Relaxed structures from a DFT study of the aqueous equilibrium [Mg(H2O)6]²⁺ + C2H4O7P2⁴⁻ ⇌ [Mg(C2H4O7P2)(H2O)4]²⁻ + 2 H2O; ligand, in any protonation state: 1-hydroxyethane-1,1-diphosphonate

They can include metastable forms and fragments. Learned potentials proposed many of the starting structures.

A dissolved species (2 C, 8 H, 1 Mg, 9 O and 2 P atoms, charge -2, singlet), relaxed in B3LYP-D4 in a continuum of water:
22
pbc="F F F"
Mg -0.172 0.661 -2.041
O 0.704 -0.937 -1.291
P 1.073 -1.263 0.155
O 2.303 -0.328 0.605
O 1.435 -2.686 0.436
C -0.31 -0.679 1.238
C -1.57 -1.514 0.994
O 0.11 -0.789 2.611
P -0.63 1.139 0.932
O -1.255 1.184 -0.481
O -1.544 1.652 2.015
O 0.767 1.803 0.9
H -1.388 -2.562 1.282
H -1.866 -1.493 -0.064
H -2.404 -1.128 1.599
O -0.827 0.464 -3.81
O 1.2 2.152 -1.696
H 2.125 2.035 -1.961
H -1.155 1.236 -4.289
H 0.263 -1.726 2.813
H 1.189 2.179 -0.693
H 1.949 0.6 0.746

A dissolved species (2 C, 10 H, 1 Mg, 10 O and 2 P atoms, charge -2, singlet), relaxed in B3LYP-D4 in a continuum of water:
25
pbc="F F F"
Mg 0.977 -1.807 0.336
O -0.894 -1.349 -0.22
P -1.674 -0.126 0.304
O -3.05 0.006 -0.331
O -1.656 -0.093 1.833
C -0.799 1.427 -0.304
C -0.972 2.577 0.691
O -1.409 1.786 -1.569
P 0.995 1.18 -0.69
O 1.617 0.108 0.185
O 1.718 2.489 -0.735
O 0.917 0.531 -2.188
H -2.033 2.69 0.961
H -0.4 2.396 1.612
H -0.622 3.518 0.242
O 2.012 -3.404 0.716
O 0.491 -1.465 2.385
O 1.377 -2.143 -1.748
H 1.25 -1.266 -2.171
H 0.289 -2.254 2.909
H 2.118 -3.645 1.645
H -2.283 1.344 -1.564
H 2.279 -2.418 -1.974
H -0.368 -0.937 2.328
H 0.119 0.857 -2.65

A dissolved species (2 C, 12 H, 1 Mg, 11 O and 2 P atoms, charge -2, singlet), relaxed in B3LYP-D4 in a continuum of water:
28
pbc="F F F"
Mg -1.652 1.564 -0.759
O -1.397 -0.332 -0.236
P -0.27 -1.245 -0.768
O -0.702 -2.687 -0.924
O 0.319 -0.617 -2.049
C 1.109 -1.183 0.504
C 2.088 -2.332 0.264
O 1.87 0.036 0.362
P 0.428 -1.204 2.226
O 0 0.205 2.574
O -0.535 -2.333 2.418
O 1.713 -1.566 3.165
H 2.417 -2.34 -0.787
H 2.975 -2.215 0.903
H 1.622 -3.301 0.486
O 0.229 2.009 -1.565
O -1.987 0.769 -2.767
O -1.035 2.167 1.143
O -3.142 2.788 -0.782
H -1.924 1.38 -3.517
H -3.699 2.799 -1.572
H 0.521 1.08 -1.799
H -1.65 2.659 1.705
H -0.672 1.418 1.701
H 0.909 2.372 -0.978
H -1.207 0.168 -2.841
H 1.321 0.781 0.654
H 2.352 -0.837 3.237

A dissolved species (2 C, 10 H, 1 Mg, 10 O and 2 P atoms, charge -2, singlet), relaxed in B3LYP-D4 in a continuum of water:
25
pbc="F F F"
Mg 0.995 -1.794 0.4
O -0.871 -1.315 -0.15
P -1.629 -0.082 0.384
O -3.013 0.063 -0.228
O -1.585 -0.042 1.912
C -0.747 1.459 -0.244
C -0.909 2.619 0.741
O -1.362 1.808 -1.509
P 1.045 1.198 -0.634
O 1.658 0.113 0.23
O 1.781 2.5 -0.67
O 0.958 0.563 -2.137
H -1.968 2.74 1.016
H -0.332 2.446 1.661
H -0.557 3.554 0.28
O 1.738 -3.516 0.903
O 0.575 -1.403 2.451
O 1.586 -2.061 -1.653
H 1.159 -2.777 -2.146
H 0.375 -2.193 2.975
H 2.149 -4.033 0.198
H -2.243 1.38 -1.491
H 1.333 -1.228 -2.107
H -0.283 -0.875 2.401
H 0.147 0.877 -2.585

A dissolved species (2 C, 10 H, 1 Mg, 10 O and 2 P atoms, charge -2, singlet), relaxed in B3LYP-D4 in a continuum of water:
25
pbc="F F F"
Mg 1.595 -0.776 0.004
O 0.916 0.908 -0.79
P -0.159 1.708 -0.005
O 0.233 1.795 1.482
O -0.437 3.059 -0.64
C -1.738 0.712 -0.105
C -2.761 1.269 0.885
O -2.279 0.88 -1.441
P -1.468 -1.138 0.118
O -1.357 -1.64 -1.34
O -2.631 -1.733 0.884
O -0.119 -1.343 0.845
H -2.434 1.112 1.921
H -2.902 2.35 0.729
H -3.732 0.769 0.75
O 2.145 0.101 1.817
O 3.564 -1.278 -0.242
O 1.193 -2.022 -1.617
H -2.007 0.079 -1.932
H 3.002 0.55 1.865
H 1.437 0.835 1.82
H 4.298 -0.825 0.201
H 3.925 -1.663 -1.056
H 0.183 -1.939 -1.664
H 1.535 -1.772 -2.488

A dissolved species (2 C, 10 H, 1 Mg, 10 O and 2 P atoms, charge -2, singlet), relaxed in B3LYP-D4 in a continuum of water:
25
pbc="F F F"
Mg 1.741 -0.11 0.213
O 0.401 1.088 1.08
P -1.044 0.576 1.29
O -1.01 -0.772 2.025
O -1.943 1.622 1.934
C -1.832 0.3 -0.395
C -2.818 -0.872 -0.321
O -2.567 1.507 -0.717
P -0.589 0.021 -1.761
O -1.297 -0.661 -2.916
O 0.005 1.39 -2.132
O 0.509 -0.881 -1.133
H -2.295 -1.832 -0.207
H -3.417 -0.912 -1.242
H -3.504 -0.752 0.534
O 1.39 -1.636 1.596
O 2.362 1.395 -1.102
O 3.728 -0.544 0.435
H -2.738 1.941 0.142
H 0.44 -1.409 1.877
H 1.917 -1.666 2.409
H 2.6 2.251 -0.717
H 1.469 1.532 -1.576
H 4.074 -1.347 0.855
H 4.416 -0.227 -0.17

A dissolved species (2 C, 12 H, 1 Mg, 11 O and 2 P atoms, charge -2, singlet), relaxed in B3LYP-D4 in a continuum of water:
28
pbc="F F F"
Mg 1.187 0.92 -0.227
O -0.455 0.794 0.971
P -0.915 -0.533 1.607
O 0.299 -1.302 2.181
O -2.034 -0.342 2.612
C -1.502 -1.666 0.229
C -3.024 -1.697 0.107
O -1.063 -3.001 0.594
P -0.734 -1.236 -1.421
O 0.733 -0.832 -1.136
O -1.511 -0.032 -1.989
O -0.828 -2.476 -2.296
H -3.472 -2.071 1.04
H -3.426 -0.694 -0.091
H -3.335 -2.36 -0.717
O 0.122 1.95 -1.74
O 2.945 1.192 -1.388
O 2.379 -0.124 1.178
O 1.681 2.767 0.717
H 2.937 1.891 -2.061
H -0.605 1.259 -1.913
H 2.006 3.497 0.166
H 1.653 -0.643 1.662
H 3.8 1.278 -0.938
H 2.811 0.419 1.854
H -0.299 -2.868 1.189
H -0.334 2.756 -1.458
H 0.984 3.154 1.27

A dissolved species (2 C, 12 H, 1 Mg, 11 O and 2 P atoms, charge -2, singlet), relaxed in B3LYP-D4 in a continuum of water:
28
pbc="F F F"
Mg -0.313 -0.705 1.307
O -1.553 0.334 0.078
P -1.053 1.51 -0.785
O -2.162 2.136 -1.623
O -0.291 2.512 0.097
C 0.138 0.842 -2.076
C 1.249 1.862 -2.351
O -0.624 0.647 -3.294
P 0.865 -0.805 -1.588
O 1.178 -0.675 -0.079
O 2.115 -1.039 -2.42
O -0.218 -1.875 -1.821
H 0.823 2.857 -2.557
H 1.834 1.547 -3.228
H 1.932 1.953 -1.495
O -1.77 -0.861 2.848
O 0.987 -1.801 2.59
O -1.105 -2.5 0.515
O 0.283 1.118 2.207
H -1.417 1.21 -3.19
H -1.616 -0.378 3.675
H -2.07 -1.744 3.116
H 1.913 -1.831 2.302
H 1.018 -1.584 3.535
H -0.807 -2.37 -0.452
H -0.684 -3.319 0.813
H 1.222 1.19 2.433
H 0.127 1.77 1.444

A dissolved species (2 C, 12 H, 1 Mg, 11 O and 2 P atoms, charge -2, singlet), relaxed in B3LYP-D4 in a continuum of water:
28
pbc="F F F"
Mg 0.247 -0.581 1.37
O -0.687 1.145 0.846
P -1.495 1.271 -0.462
O -2.505 0.118 -0.561
O -2.11 2.655 -0.641
C -0.308 1.136 -1.913
C -0.989 0.427 -3.09
O 0.023 2.489 -2.315
P 1.279 0.271 -1.456
O 0.85 -0.906 -0.548
O 1.95 -0.199 -2.737
O 2.139 1.274 -0.664
H -1.968 0.883 -3.307
H -0.36 0.511 -3.989
H -1.148 -0.64 -2.88
O 1.982 0.555 1.803
O -1.578 -1.625 1.122
O 1.195 -2.41 1.91
O -0.274 -0.38 3.42
H -0.697 3.044 -1.955
H 2.154 0.907 0.86
H 2.774 0.053 2.045
H -1.51 -2.503 0.719
H -2.043 -1.038 0.437
H 1.589 -2.495 2.792
H 1.875 -2.723 1.292
H -0.806 -1.073 3.842
H 0.422 -0.163 4.06

A dissolved species with 12 outer waters (2 C, 36 H, 1 Mg, 23 O and 2 P atoms, charge -2, singlet), relaxed in B3LYP-D4 in a continuum of water:
64
pbc="F F F"
Mg -0.608 -0.818 1.631
O -1.294 1.047 1.137
P -2.217 1.311 -0.072
O -3.387 0.318 -0.052
O -2.637 2.773 -0.166
C -1.24 1.028 -1.641
C -2.172 0.539 -2.756
O -0.668 2.298 -2.024
P 0.163 -0.166 -1.387
O -0.358 -1.224 -0.391
O 0.506 -0.777 -2.743
O 1.343 0.607 -0.777
H -3.047 1.2 -2.846
H -1.633 0.543 -3.714
H -2.529 -0.482 -2.564
O 1.341 -0.017 1.733
O -2.588 -1.567 1.574
O 0.13 -2.758 2.14
O -0.889 -0.507 3.691
H -1.252 2.979 -1.642
H 1.519 0.232 0.773
H 2.019 -0.65 2.043
H -2.683 -2.446 1.178
H -3.029 -0.927 0.933
H -0.451 -3.336 2.657
H 0.385 -3.268 1.318
H -1.49 -1.122 4.137
H -0.102 -0.416 4.285
O 3.41 -2.721 -0.453
H 3.262 -2.484 -1.408
H 3.383 -1.877 0.022
O 1.604 2.079 3.511
H 1.591 1.406 2.791
H 0.7 2.471 3.451
O 1.409 -0.104 5.097
H 1.542 0.788 4.679
H 1.423 0.035 6.056
O 1.816 0.997 -4.376
H 1.291 0.347 -3.843
H 2.145 1.622 -3.691
O 2.674 2.459 -2.147
H 3.614 2.288 -1.991
H 2.191 1.776 -1.6
O 2.748 -2.258 -3.021
H 1.914 -1.729 -2.91
H 3.308 -1.707 -3.612
O -0.983 2.935 3.02
H -1.608 2.716 3.727
H -1.144 2.247 2.317
O -5.645 0.591 -1.437
H -4.805 0.471 -0.909
H -6.362 0.46 -0.799
O 4.05 -0.508 -4.797
H 3.27 0.099 -4.695
H 4.793 -0.029 -4.4
O 0.787 -3.659 -0.263
H 0.347 -2.801 -0.494
H 1.746 -3.432 -0.294
O 2.58 -1.985 3.332
H 1.758 -2.413 3.014
H 2.273 -1.397 4.055
O -4.879 3.323 -1.63
H -4.05 3.172 -1.11
H -5.283 2.43 -1.646

A dissolved species (12 H, 1 Mg and 6 O atoms, charge +2, singlet), relaxed in B3LYP-D4 in a continuum of water:
19
pbc="F F F"
Mg -0.001 -0.005 -0.002
O 0.534 1.897 -0.673
O -0.767 -0.419 -1.897
O -1.745 0.862 0.743
O -0.732 -1.872 0.574
O 1.86 -0.691 -0.645
O 0.847 0.197 1.893
H 1.472 2.103 -0.814
H 0.145 2.696 -0.284
H -0.85 0.307 -2.535
H -1.571 -0.952 -2.001
H -2.509 0.297 0.94
H -2.111 1.667 0.344
H -0.41 -2.275 1.396
H -0.808 -2.599 -0.064
H 1.916 -1.199 -1.47
H 2.469 -1.125 -0.027
H 0.452 0.821 2.522
H 1.807 0.288 2.001

A dissolved species (10 H, 1 Mg and 5 O atoms, charge +2, singlet), relaxed in B3LYP-D4 in a continuum of water:
16
pbc="F F F"
Mg 0.011 -0.01 0.015
O 1.883 0.312 -0.764
O 0.026 1.753 0.998
O 0.705 -1.708 0.851
O -1.83 -0.385 0.845
O -0.738 0.005 -1.857
H 2.67 0.273 -0.197
H -1.665 -0.159 -2.088
H -2.278 -1.235 0.702
H 0.792 2.345 1.058
H 1.532 -2.152 0.607
H -0.573 1.992 1.723
H 2.046 1.031 -1.396
H -0.231 -0.003 -2.683
H 0.178 -2.348 1.355
H -2.529 0.288 0.832

A dissolved species (10 H, 1 Mg and 5 O atoms, charge +2, singlet), relaxed in B3LYP-D4 in a continuum of water:
16
pbc="F F F"
Mg 0.004 0.032 0.002
O -0.065 -0.695 1.88
O 0.178 2.01 -0.343
O -2.034 0.265 0.069
O 2.049 -0.114 -0.076
O -0.106 -1.296 -1.51
H 0.976 2.471 -0.642
H 2.493 -0.977 -0.108
H -0.922 -1.625 -1.916
H 0.7 -0.984 2.401
H -2.602 -0.432 0.437
H 0.633 -1.635 -2.038
H -2.526 0.641 -0.678
H -0.554 2.645 -0.392
H 2.62 0.459 0.46
H -0.843 -0.764 2.455

A dissolved species (10 H, 1 Mg and 5 O atoms, charge +2, singlet), relaxed in B3LYP-D4 in a continuum of water:
16
pbc="F F F"
Mg 0.001 0.012 -0.004
O -0.075 -0.767 1.857
O 0.173 1.989 -0.351
O -2.038 0.239 0.065
O 2.047 -0.144 -0.083
O -0.107 -1.306 -1.532
H 0.997 2.473 -0.517
H 2.481 -1.011 -0.134
H -0.927 -1.512 -2.007
H 0.706 -0.966 2.396
H -2.605 -0.457 0.435
H 0.625 -1.509 -2.136
H -2.53 0.615 -0.682
H -0.531 2.649 -0.253
H 2.613 0.403 0.484
H -0.83 -0.709 2.462

A dissolved species with 12 outer waters (36 H, 1 Mg and 18 O atoms, charge +2, singlet), relaxed in B3LYP-D4 in a continuum of water:
55
pbc="F F F"
Mg 0.27 0.447 0.001
O 0.929 2.303 -0.761
O -0.603 0.002 -1.872
O -1.481 1.392 0.69
O -0.451 -1.398 0.714
O 2.099 -0.483 -0.567
O 1.261 0.831 1.785
H 1.901 2.305 -0.942
H 0.737 3.092 -0.195
H -0.78 0.812 -2.403
H -1.441 -0.526 -1.876
H -2.236 0.77 0.797
H -1.819 2.17 0.169
H -0.017 -1.834 1.485
H -0.503 -2.113 0.03
H 1.999 -1.132 -1.299
H 2.503 -0.954 0.202
H 0.85 1.338 2.511
H 1.874 0.158 2.143
O -3.122 -0.818 0.864
H -3.684 -1.127 1.59
H -2.224 -1.196 1.021
O 3.539 1.761 -1.322
H 4.189 2.01 -0.646
H 3.225 0.866 -1.059
O 1.162 -1.939 -2.7
H 1.49 -2.012 -3.608
H 0.532 -1.182 -2.687
O -2.813 -1.607 -1.744
H -3.553 -1.544 -2.367
H -3.169 -1.363 -0.858
O 0.155 -4.999 0.851
H -0.547 -5.605 1.13
H -0.228 -4.483 0.105
O 0.796 -2.993 2.553
H 0.568 -3.807 2.031
H 0.48 -3.143 3.457
O 2.88 -1.396 1.89
H 3.754 -1.651 2.222
H 2.245 -2.085 2.204
O 0.115 4.381 0.806
H 0.633 5.183 0.972
H -0.038 3.959 1.684
O -0.701 -3.351 -1.209
H -0.013 -3.033 -1.836
H -1.537 -2.939 -1.515
O -0.78 2.552 -2.867
H -0.486 2.889 -3.727
H -0.004 2.62 -2.261
O -2.177 3.63 -0.66
H -1.442 4.111 -0.225
H -1.828 3.401 -1.547
O -0.463 2.684 2.904
H -1.017 2.846 3.683
H -1.029 2.201 2.258

A dissolved species (2 C, 4 H, 7 O and 2 P atoms, charge -4, singlet), relaxed in B3LYP-D4 in a continuum of water:
15
pbc="F F F"
O -2.62 0.021 0.472
P -1.487 -0.974 0.179
O -1.796 -1.835 -1.059
O -1.113 -1.831 1.396
C 0.032 0.024 -0.282
C 1.22 -0.911 -0.497
O -0.243 0.675 -1.562
P 0.446 1.426 0.898
O -0.503 2.549 0.437
O 0.194 0.968 2.335
O 1.917 1.795 0.658
H 2.078 -0.357 -0.909
H 1.534 -1.368 0.452
H 0.964 -1.723 -1.197
H -0.623 1.541 -1.32

A dissolved species with 12 outer waters (2 C, 28 H, 19 O and 2 P atoms, charge -4, singlet), relaxed in B3LYP-D4 in a continuum of water:
51
pbc="F F F"
O -1.054 0.424 1.524
P 0.131 -0.481 1.17
O -0.074 -1.907 1.704
O 1.471 0.109 1.649
C 0.228 -0.652 -0.686
C 1.583 -1.257 -1.056
O -0.789 -1.604 -1.086
P -0.135 0.923 -1.652
O 0.738 0.888 -2.914
O 0.157 2.162 -0.805
O -1.632 0.783 -1.987
H 1.604 -1.508 -2.126
H 2.401 -0.556 -0.851
H 1.764 -2.177 -0.48
H -1.553 -1.074 -1.379
O 3.328 1.623 -2.395
H 3.246 1.795 -1.432
H 2.409 1.347 -2.642
O -1.283 2.075 3.59
H -1.825 1.601 4.238
H -1.203 1.446 2.816
O -2.031 3.45 0.215
H -2.738 2.787 0.073
H -1.223 2.993 -0.132
O 2.593 2.215 0.302
H 2.365 1.425 0.846
H 1.719 2.35 -0.15
O -3.526 -0.528 1.607
H -3.367 -1.486 1.471
H -2.595 -0.165 1.619
O -2.417 -3.139 1.362
H -1.53 -2.685 1.464
H -2.44 -3.416 0.434
O 2.058 -3.485 2.217
H 1.252 -2.937 2.024
H 2.78 -2.826 2.149
O -3.813 1.305 -0.518
H -3.819 0.621 0.186
H -3.009 1.088 -1.061
O 3.756 -1.23 1.901
H 4.134 -0.923 2.738
H 2.901 -0.722 1.804
O 0.438 -0.952 -4.8
H 0.58 -0.262 -4.087
H 0.728 -0.529 -5.621
O -2.321 -0.575 -4.243
H -2.117 -0.063 -3.419
H -1.427 -0.799 -4.577
O 1.49 1.611 3.923
H 1.522 1.05 3.108
H 0.544 1.866 3.964

A dissolved species (2 C, 8 H, 1 Mg, 9 O and 2 P atoms, charge -2, singlet), relaxed in B3LYP-D4 in a continuum of water:
22
pbc="F F F"
Mg 1.594 -1.321 -0.99
O 1.75 0.549 -0.383
P 0.773 1.087 0.695
O 0.62 0.051 1.83
O 1.108 2.483 1.153
C -0.869 1.099 -0.203
C -1.916 1.933 0.528
O -0.68 1.686 -1.506
P -1.469 -0.641 -0.444
O -0.365 -1.401 -1.178
O -2.822 -0.703 -1.078
O -1.579 -1.2 1.061
H -2.095 1.54 1.539
H -1.569 2.973 0.617
H -2.87 1.926 -0.021
O 2.585 -2.082 -2.418
O 1.91 -2.07 0.896
H 1.526 -2.921 1.156
H 3.55 -2.073 -2.387
H 0.141 1.327 -1.884
H -0.778 -0.875 1.569
H 1.455 -1.367 1.448

A dissolved species (2 C, 10 H, 1 Mg, 10 O and 2 P atoms, charge -2, singlet), relaxed in B3LYP-D4 in a continuum of water:
25
pbc="F F F"
Mg 0.35 -1.589 -1.254
O -0.937 -1.452 0.284
P -0.676 -0.659 1.581
O 0.631 -1.117 2.227
O -1.881 -0.631 2.508
C -0.477 1.166 1.102
C 0.748 1.788 1.78
O -1.66 1.865 1.534
P -0.365 1.339 -0.729
O 0.733 0.412 -1.227
O -1.713 1.192 -1.379
O 0.086 2.867 -1.01
H 0.761 2.876 1.614
H 1.683 1.363 1.389
H 0.714 1.604 2.864
O -1.374 -1.24 -2.507
O 1.954 -1.926 0.106
O 1.069 -2.948 -2.433
H 2.254 -2.844 0.184
H -1.21 -1.181 -3.46
H 0.57 -3.147 -3.235
H -2.167 1.209 2.056
H -1.673 -0.336 -2.227
H 1.574 -1.675 1.005
H 1.008 3.065 -0.772

A dissolved species (2 C, 8 H, 1 Mg, 9 O and 2 P atoms, charge -2, singlet), relaxed in B3LYP-D4 in a continuum of water:
22
pbc="F F F"
Mg -0.032 -2.063 -0.555
O 0.387 -0.475 -1.649
P 0.931 0.78 -0.93
O 1.261 1.929 -1.852
O 2.082 0.373 0.02
C -0.463 1.363 0.172
C -1.779 1.477 -0.605
O -0.096 2.641 0.729
P -0.657 0.209 1.598
O -0.861 -1.182 1.001
O -1.693 0.662 2.575
O 0.781 0.266 2.315
H -2.561 1.906 0.04
H -2.119 0.497 -0.964
H -1.646 2.137 -1.476
O -0.936 -3.607 -1.186
O 1.922 -2.273 0.049
H 0.223 3.196 -0.002
H 1.482 0.276 1.596
H -0.543 -4.133 -1.894
H 2.124 -2.671 0.91
H 2.192 -1.308 0.108

A dissolved species (2 C, 8 H, 1 Mg, 9 O and 2 P atoms, charge -2, singlet), relaxed in B3LYP-D4 in a continuum of water:
22
pbc="F F F"
Mg -1.859 0.709 -0.819
O -0.697 1.562 0.523
P 0.192 0.685 1.434
O -0.648 -0.484 2.001
O 0.957 1.467 2.47
C 1.417 -0.103 0.26
C 2.109 0.951 -0.608
O 2.378 -0.791 1.083
P 0.555 -1.351 -0.799
O -0.602 -0.645 -1.505
O 1.512 -2.087 -1.684
O -0.042 -2.388 0.276
H 2.574 1.72 0.027
H 1.397 1.441 -1.286
H 2.897 0.479 -1.217
O -2.846 1.634 -2.149
O -2.91 -0.317 0.62
H 3.047 -1.194 0.505
H -0.39 -1.858 1.055
H -3.553 2.238 -1.887
H -3.308 -1.176 0.413
H -2.18 -0.491 1.286

A dissolved species (2 C, 10 H, 1 Mg, 10 O and 2 P atoms, charge -2, singlet), relaxed in B3LYP-D4 in a continuum of water:
25
pbc="F F F"
Mg -1.469 0.772 -0.647
O -0.298 0.165 2.364
P 0.763 0.775 1.43
O 0.066 1.588 0.304
O 1.812 1.595 2.158
C 1.653 -0.645 0.597
C 2.082 -1.667 1.65
O 2.856 -0.11 -0.014
P 0.672 -1.44 -0.801
O -0.824 -1.106 -0.597
O 0.931 -2.932 -0.814
O 1.208 -0.701 -2.048
H 2.657 -1.179 2.453
H 1.21 -2.158 2.102
H 2.716 -2.441 1.191
O -2.529 0.585 1.15
O -0.662 1.018 -2.562
O -3.157 1.625 -1.404
H 2.635 0.007 -0.96
H -1.736 0.366 1.753
H -3.147 -0.157 1.228
H -0.324 1.892 -2.805
H 0.144 0.405 -2.495
H -3.961 1.847 -0.911
H -3.3 1.895 -2.324

A dissolved species (2 C, 12 H, 1 Mg, 11 O and 2 P atoms, charge -2, singlet), relaxed in B3LYP-D4 in a continuum of water:
28
pbc="F F F"
Mg 1.841 -1.21 0.273
O -3.497 0.368 0.729
P -2.045 -0.031 0.516
O -1.855 -1.388 -0.155
O -1.206 0.086 1.817
C -1.401 1.306 -0.638
C -1.7 0.962 -2.102
O -2.076 2.53 -0.273
P 0.396 1.624 -0.416
O 1.129 0.337 -0.765
O 0.549 1.879 1.173
O 0.838 2.856 -1.141
H -1.43 1.809 -2.752
H -2.774 0.758 -2.229
H -1.139 0.077 -2.429
O 2.882 0.209 1.534
O 0.762 -1.593 2.002
O 3.482 -2.115 -0.175
O 0.449 -2.484 -0.666
H -2.942 2.254 0.084
H -0.079 1.235 1.639
H 3.688 0.582 1.144
H 2.273 0.97 1.63
H 0.405 -2.491 2.064
H -0.049 -0.982 1.995
H 3.427 -2.903 -0.73
H 0.533 -2.57 -1.627
H -0.463 -2.073 -0.503

A dissolved species (2 C, 10 H, 1 Mg, 10 O and 2 P atoms, charge -2, singlet), relaxed in B3LYP-D4 in a continuum of water:
25
pbc="F F F"
Mg -1.734 0.322 0.153
O -0.009 -2.341 0.959
P 0.475 -1.722 -0.363
O -0.665 -0.882 -1.003
O 1.048 -2.741 -1.33
C 1.818 -0.492 0.051
C 2.672 -0.195 -1.188
O 2.661 -1.099 1.062
P 1.166 1.117 0.777
O -0.244 0.861 1.363
O 1.066 2.147 -0.355
O 2.188 1.456 1.854
H 3.205 -1.105 -1.499
H 2.053 0.148 -2.03
H 3.417 0.586 -0.97
O -2.298 -1.254 1.41
O -3.73 0.62 -0.145
O -1.456 2.08 -0.938
H -1.424 -1.778 1.36
H -0.456 2.22 -0.829
H -4.142 1.351 -0.629
H 2.908 -0.367 1.662
H -2.439 -1.049 2.346
H -4.445 0.049 0.175
H -1.635 2.069 -1.89

A dissolved species (2 C, 10 H, 1 Mg, 10 O and 2 P atoms, charge -2, singlet), relaxed in B3LYP-D4 in a continuum of water:
25
pbc="F F F"
Mg 1.687 -0.521 0.143
O -0.957 2.8 1.297
P -0.521 1.358 1.113
O 0.792 1.244 0.291
O -0.379 0.59 2.437
C -1.819 0.482 0.094
C -2.379 1.422 -0.981
O -2.893 0.109 0.992
P -1.204 -1.104 -0.708
O 0.023 -1.615 0.086
O -2.398 -2.042 -0.597
O -0.782 -0.779 -2.147
H -1.579 1.835 -1.611
H -2.908 2.259 -0.502
H -3.09 0.89 -1.633
O 1.79 -0.578 -1.942
O 1.844 -0.686 2.223
O 3.705 -0.82 0.105
H -3.206 -0.76 0.67
H 2.157 0.187 -2.408
H 0.803 -0.621 -2.181
H 0.961 -0.236 2.461
H 1.814 -1.574 2.608
H 4.253 -0.948 -0.683
H 4.288 -0.894 0.875

A dissolved species (2 C, 12 H, 1 Mg, 11 O and 2 P atoms, charge -2, singlet), relaxed in B3LYP-D4 in a continuum of water:
28
pbc="F F F"
Mg -0.915 0.798 -0.891
O 1.083 0.492 -0.658
P 1.733 0.524 0.746
O 1.151 1.68 1.581
O 3.251 0.549 0.682
C 1.211 -1.071 1.559
C 2.119 -2.224 1.115
O 1.344 -0.902 2.993
P -0.588 -1.493 1.221
O -1.33 -0.199 0.829
O -0.635 -2.493 0.055
O -1.071 -2.063 2.551
H 2.151 -2.311 0.02
H 1.763 -3.182 1.525
H 3.144 -2.051 1.477
O -1.205 -0.992 -1.984
O -0.492 1.813 -2.716
O -0.848 2.592 0.235
O -2.962 1.228 -1.27
H 0.572 -1.363 3.376
H -0.586 -1.139 -2.714
H -0.977 -1.686 -1.279
H 0.42 2.13 -2.818
H -1.054 2.557 -2.985
H -0.058 2.349 0.833
H -0.579 3.388 -0.247
H -3.362 0.937 -2.104
H -3.28 2.134 -1.132

A dissolved species with 12 outer waters (2 C, 36 H, 1 Mg, 23 O and 2 P atoms, charge -2, singlet), relaxed in B3LYP-D4 in a continuum of water:
64
pbc="F F F"
Mg -0.231 0.08 -1.941
O -1.074 -1.326 -0.742
P -1.791 -1.001 0.583
O -2.724 0.203 0.412
O -2.497 -2.23 1.155
C -0.436 -0.54 1.759
C 0.387 -1.778 2.127
O -1.057 -0.021 2.954
P 0.663 0.806 1.044
O 0.087 1.275 -0.303
O 0.615 1.898 2.113
O 2.071 0.238 0.805
H 0.807 -2.258 1.232
H 1.216 -1.506 2.795
H -0.253 -2.508 2.644
O 0.503 1.397 -3.376
O -0.688 -1.222 -3.554
O -2.135 1.088 -2.016
O 1.708 -0.763 -1.686
H -0.693 0.877 3.081
H 0.079 2.283 -3.333
H 1.479 1.528 -3.319
H -0.112 -1.222 -4.333
H -0.825 -2.161 -3.32
H -2.491 0.841 -1.108
H -2.785 0.759 -2.655
H 1.98 -0.509 -0.765
H 1.78 -1.75 -1.739
O 0.927 3.772 -0.884
H 0.78 4.23 -0.026
H 0.61 2.848 -0.699
O 3.418 2.399 -0.472
H 2.653 3.001 -0.598
H 3.03 1.631 0.007
O 3.223 1.185 -2.973
H 2.865 0.337 -2.63
H 3.394 1.689 -2.142
O -4.647 0.533 2.322
H -4.572 -0.333 2.774
H -3.958 0.465 1.613
O -4.062 -2.076 3.315
H -3.476 -2.162 2.512
H -4.781 -2.708 3.17
O -0.895 -3.628 -1.95
H -0.983 -2.778 -1.429
H -1.474 -4.235 -1.442
O -2.572 -4.679 0.042
H -3.498 -4.83 -0.199
H -2.557 -3.767 0.445
O 3.89 -0.253 2.696
H 4.72 0.107 2.351
H 3.22 -0.091 1.975
O -1.078 3.626 -2.811
H -0.443 3.862 -2.097
H -1.603 2.889 -2.434
O 0.474 4.543 1.752
H 0.534 3.563 1.922
H 1.25 4.922 2.191
O 1.804 -3.48 -1.791
H 2.201 -3.826 -2.604
H 0.835 -3.678 -1.867
O 2.415 1.662 4.183
H 1.742 1.778 3.471
H 3.029 1.004 3.791
